Relaxed point defects in Y7CaAg2Si6As3Ge (Cm)

Each is one defect in a periodic cell, named by the atoms that it adds and removes. Nearby atoms may have rearranged, and its site needn't be the most stable one. Unless it was free, the lattice is the bulk crystal's, which may come from another functional.

One Y vacancy (Ag8As12Ca4Ge4Si24Y27), relaxed in r2SCAN:
79
Lattice="-4.2505 0 -13.583 10.0429 8.2468 6.7876 10.0429 -8.2468 6.7876" pbc="T T T"
Si -3.441 -0.011 -11.421
Y -1.136 -2.067 -10.874
Y -1.089 2.022 -10.847
Ca -0.023 0.042 -7.484
As 1.845 -2.089 -6.794
As 1.84 2.095 -6.753
Y 3.713 -4.135 -6.162
Y 3.716 0.026 -6.167
Y 3.697 4.08 -6.166
Si 5.971 -6.243 -5.646
Si 5.975 -2.025 -5.639
Si 6.01 1.995 -5.643
Si 5.951 6.225 -5.645
Ag -1.397 -0.003 -4.551
Si 6.609 -0.018 -4.609
Ag 6.53 -4.14 -4.547
Ag 6.518 4.115 -4.55
Y 0.977 -2.077 -4.063
Y 8.914 -2.054 -4.068
Y 8.913 2.042 -4.074
Y 0.995 2.066 -4.052
Ge 10.771 -4.145 -3.405
Ge 2.868 -0.012 -3.4
As 2.901 4.125 -3.427
Ge 10.769 4.104 -3.402
Y 4.757 -2.07 -2.746
Y 4.761 2.043 -2.74
Si 7.026 -4.128 -2.163
Ag 7.147 -0.004 -2.234
Si 7.032 4.115 -2.168
Si 7.69 -6.136 -1.161
Si 7.678 -2.124 -1.154
Si 7.68 2.121 -1.158
Si 7.681 6.128 -1.17
Y 9.954 -4.152 -0.628
Y 2.001 -0.025 -0.641
Ca 9.964 -0.013 -0.637
Y 9.932 4.127 -0.641
As 3.953 -2.055 -0.017
As 11.887 -2.104 -0.005
As 3.971 2.016 -0.001
As 11.881 2.079 0.003
Y 5.86 -4.136 0.631
Y 5.825 -0.02 0.641
Y 13.779 -0.01 0.632
Y 5.867 4.124 0.646
Si 8.144 2.121 1.12
Si 8.135 6.137 1.123
Si 8.086 -6.134 1.152
Si 8.102 -2.12 1.151
Si 8.71 -4.127 2.18
Si 8.674 4.127 2.156
Ag 8.559 0.02 2.289
Y 11.029 -2.07 2.723
Y 11.009 2.05 2.723
As 5.04 -0.029 3.321
As 12.916 4.109 3.347
Ge 12.903 -0.004 3.386
Y 6.856 -2.066 4.038
Y 14.805 -2.057 4.038
Y 14.798 2.05 4.039
Ag 17.184 -0.003 4.532
Ag 9.273 4.092 4.527
Ag 9.259 -4.12 4.551
Si 9.258 -0.012 4.621
Si 9.812 -6.247 5.626
Si 9.791 6.225 5.627
Si 9.8 -2.012 5.65
Si 9.779 1.983 5.66
Ca 12.104 -4.139 6.149
Ca 12.074 4.106 6.139
Y 12.066 -0.005 6.164
As 14.019 -2.033 6.786
As 14.011 2.028 6.785
Y 15.899 0.003 7.41
As 15.072 -0.004 10.139
Y 16.916 -2.092 10.825
Y 16.924 2.062 10.839
Si 19.184 -0.01 11.408
